Relaxed structures: R-3m Ba3V2O8(01-12) on P-3m1 BaMg2Bi2(10-11)

2 cells of Ba3V2O8(01-12) on 2 of BaMg2Bi2(10-11), with [2-201] along [2-1-1-3]; the film is strained by +2.6% and −2.6% in the plane and +0.4% along its normal. The learned potential PET-MAD placed the film on the substrate, for up to three pairs of terminations. DFT then relaxed up to 6 Å on each side of the interface, with the rest of the substrate held and the rest of the film rigid, and the same atoms of each slab alone.

The interface (36 Ba, 24 Bi, 24 Mg, 64 O and 16 V atoms), relaxed in r2SCAN+rVV10:
164
Lattice="2.4302 9.2601 0 -9.721 0 0 0 0 53.76" pbc="T T F"
Mg -7.295 4.896 6.852
Mg -2.434 4.896 6.852
Bi -4.862 6.357 7.142
Bi -0.002 6.357 7.142
Ba -7.292 8.946 7.428
Ba -2.431 8.946 7.428
Bi -7.293 2.222 7.672
Bi -2.432 2.222 7.672
Mg -4.862 3.629 8.573
Mg -0.002 3.629 8.573
Mg -4.859 6.782 10.077
Mg 0.001 6.782 10.077
Bi -7.291 8.273 10.93
Bi -2.431 8.273 10.93
Ba -7.291 1.607 11.213
Ba -2.43 1.607 11.213
Bi -4.861 4.191 11.47
Bi 0 4.191 11.47
Mg -7.291 5.658 12.296
Mg -2.43 5.658 12.296
Mg -7.291 8.728 13.879
Mg -2.43 8.728 13.879
Bi -7.291 0.936 14.706
Bi -2.43 0.936 14.706
Ba -4.86 3.52 14.962
Ba 0 3.52 14.962
Bi -7.291 6.104 15.219
Bi -2.43 6.104 15.219
Mg -4.861 7.572 16.045
Mg 0 7.572 16.045
Mg -7.291 1.382 17.629
Mg -2.43 1.382 17.629
Bi -4.86 2.849 18.455
Bi 0 2.849 18.455
Ba -7.291 5.433 18.712
Ba -2.43 5.433 18.712
Bi -4.86 8.017 18.968
Bi 0 8.017 18.968
Mg -4.861 0.225 19.794
Mg 0 0.225 19.794
Mg -4.86 3.295 21.378
Mg 0 3.295 21.378
Bi -7.291 4.763 22.204
Bi -2.43 4.763 22.204
Ba -4.84 7.343 22.51
Ba -0.008 7.3 22.497
Bi -4.792 0.645 22.716
Bi -0.06 0.68 22.707
Mg -7.252 2.055 23.373
Mg -2.483 2.244 23.709
Mg -7.206 5.217 25.081
Mg -2.485 5.24 25.205
Ba -0.105 0.02 26.037
Bi 0.088 6.554 26.099
Bi -4.883 6.791 26.116
Bi -7.119 2.384 26.198
Ba -2.243 9.174 26.323
Bi -2.497 2.732 26.797
Mg 0.283 3.744 27.078
Mg -5.279 4.289 27.47
O -2.562 8.559 28.835
O 0.911 3.702 28.965
Ba -1.584 5.787 29.245
O -6.125 4.535 29.253
Ba -7.393 0.977 29.45
O -2.782 0.692 29.826
V -7.67 4.361 30.049
V -1.728 9.126 30.225
O 1.311 5.701 30.801
O 0.135 1.426 31.028
O -1.719 3.744 31.023
O -3.572 6.014 30.963
O -5.497 8.226 31.027
O -5.261 0.884 31.117
Ba -4.415 3.457 31.229
O -1.177 7.781 31.185
Ba 1.492 8.294 31.23
O -7.275 3.211 31.266
V -0.961 2.446 31.87
V -4.644 6.988 31.876
O -2.13 1.468 32.644
O -5.717 5.935 32.654
Ba -1.494 5.719 32.948
Ba -7.544 1.063 32.967
O -0.085 3.202 33.133
O -3.741 7.766 33.116
O -5.405 2.584 33.542
O 0.664 7.227 33.528
Ba -4.051 0.056 33.745
Ba -7.681 4.68 33.685
O -3.353 4.342 34.027
O -7.014 8.987 34.028
V -4.518 3.372 34.772
V 1.558 8.002 34.772
O -6.222 0.327 35.483
O -8.075 2.45 35.451
O -0.146 4.957 35.483
O -1.999 7.08 35.451
Ba -1.047 2.331 35.602
Ba -4.693 6.961 35.602
O -5.579 4.331 35.722
O 0.497 8.961 35.722
O -3.734 2.201 35.766
O -7.379 6.831 35.766
V -7.284 1.278 36.439
V -1.208 5.908 36.439
O -8.422 0.266 37.183
O -2.346 4.896 37.183
Ba -7.734 4.621 37.452
Ba -1.658 9.251 37.452
O -6.416 2.09 37.675
O -0.341 6.72 37.675
O -1.925 1.496 38.063
O -5.571 6.126 38.063
Ba -4.252 3.592 38.29
Ba 1.824 8.222 38.29
O 0.096 3.304 38.565
O -3.549 7.934 38.565
V -1.058 2.305 39.302
V -4.704 6.935 39.302
O -4.615 1.383 39.981
O -6.408 3.89 40.013
O 1.46 6.013 39.981
O -0.332 8.52 40.013
Ba -7.308 1.263 40.132
Ba -1.233 5.894 40.132
O -0.274 1.134 40.296
O -2.119 3.264 40.252
O -3.92 5.764 40.296
O -5.764 7.894 40.252
V -3.824 0.211 40.969
V -7.47 4.841 40.969
O -8.601 3.836 41.719
O -2.525 8.466 41.719
Ba -4.305 3.557 42.035
Ba 1.77 8.187 42.035
O -2.925 0.988 42.201
O -6.571 5.618 42.201
O -8.26 0.477 42.628
O -2.184 5.107 42.628
Ba -0.79 2.499 42.78
Ba -4.435 7.129 42.78
O -6.058 2.006 43.118
O 0.018 6.636 43.118
V -7.326 1.175 43.889
V -1.251 5.805 43.889
Ba -3.993 0.272 44.52
Ba -7.639 4.902 44.52
O -2.817 2.716 44.631
O -6.462 7.346 44.631
O -1.227 0.147 44.666
O -8.375 2.257 44.743
O -4.872 4.777 44.666
O -2.299 6.887 44.743
O -0.546 4.513 44.759
O -4.192 9.143 44.759
V -4.013 3.548 45.602
V 2.062 8.178 45.602
O -4.993 2.297 46.11
O 1.082 6.927 46.11
Ba -0.718 2.217 46.298
Ba -4.363 6.847 46.298
O -3.31 4.399 46.884
O -6.956 9.029 46.884

The strained slab of R-3m Ba3V2O8(01-12) alone (24 Ba, 64 O and 16 V atoms), relaxed in r2SCAN+rVV10:
104
Lattice="2.4302 9.2601 0 -9.721 0 0 0 0 32" pbc="T T F"
O -8.411 3.557 6.976
O -2.335 8.187 6.976
Ba -7.483 1.154 7.549
Ba -1.405 5.785 7.549
O -2.607 0.449 7.784
O -6.249 5.073 7.78
V -7.721 4.438 8.242
V -1.647 9.069 8.243
O -5.21 1.004 8.884
O 0.87 5.636 8.882
O -1.793 3.679 9.124
O -5.44 8.308 9.124
O 0.13 1.429 9.162
O -3.515 6.059 9.161
Ba -4.555 3.6 9.372
Ba 1.519 8.232 9.373
O -7.264 3.251 9.451
O -1.189 7.881 9.451
V -0.993 2.423 10
V -4.638 7.052 9.999
O -2.116 1.405 10.773
O -5.761 6.033 10.772
Ba -7.552 1.079 11.098
Ba -1.478 5.71 11.098
O -0.133 3.211 11.261
O -3.779 7.84 11.261
O -5.391 2.572 11.681
O 0.684 7.203 11.681
Ba -4.04 0.046 11.854
Ba -7.685 4.676 11.853
O -3.365 4.361 12.174
O -7.011 8.991 12.174
V -4.512 3.37 12.915
V 1.563 8 12.915
O -6.217 0.325 13.627
O -8.069 2.448 13.595
O -0.141 4.955 13.627
O -1.994 7.078 13.595
Ba -1.042 2.329 13.746
Ba -4.687 6.959 13.746
O -3.728 2.199 13.909
O -5.573 4.329 13.866
O -7.374 6.829 13.909
O 0.503 8.959 13.866
V -7.278 1.276 14.583
V -1.203 5.906 14.583
O -8.416 0.264 15.327
O -2.341 4.894 15.327
Ba -7.728 4.618 15.596
Ba -1.653 9.248 15.596
O -6.41 2.087 15.819
O -0.335 6.718 15.819
O -1.92 1.494 16.207
O -5.565 6.124 16.207
Ba -4.246 3.59 16.434
Ba 1.829 8.22 16.434
O 0.102 3.302 16.709
O -3.544 7.932 16.709
V -1.053 2.303 17.446
V -4.698 6.933 17.446
O -4.61 1.381 18.125
O 1.466 6.011 18.125
O -6.402 3.887 18.157
O -0.327 8.517 18.157
Ba -7.303 1.261 18.276
Ba -1.227 5.891 18.276
O -0.269 1.131 18.44
O -2.113 3.261 18.396
O -3.914 5.761 18.44
O -5.758 7.891 18.396
V -3.819 0.209 19.113
V -7.464 4.839 19.113
O -8.595 3.834 19.863
O -2.52 8.464 19.863
Ba -4.3 3.555 20.179
Ba 1.776 8.185 20.179
O -2.92 0.986 20.345
O -6.565 5.616 20.345
O -8.255 0.475 20.772
O -2.179 5.105 20.772
Ba -0.784 2.497 20.924
Ba -4.43 7.127 20.924
O -6.052 2.003 21.262
O 0.024 6.633 21.262
V -7.321 1.173 22.033
V -1.245 5.803 22.033
Ba -3.988 0.27 22.664
Ba -7.633 4.9 22.664
O -1.222 0.145 22.81
O -2.811 2.713 22.775
O -4.867 4.775 22.81
O -6.457 7.343 22.775
O -8.369 2.255 22.887
O -0.541 4.511 22.903
O -2.293 6.885 22.887
O -4.186 9.141 22.903
V -4.008 3.546 23.746
V 2.068 8.175 23.746
O -4.988 2.295 24.253
O 1.088 6.925 24.253
Ba -0.713 2.215 24.442
Ba -4.358 6.845 24.442
O -3.304 4.397 25.027
O -6.95 9.027 25.027
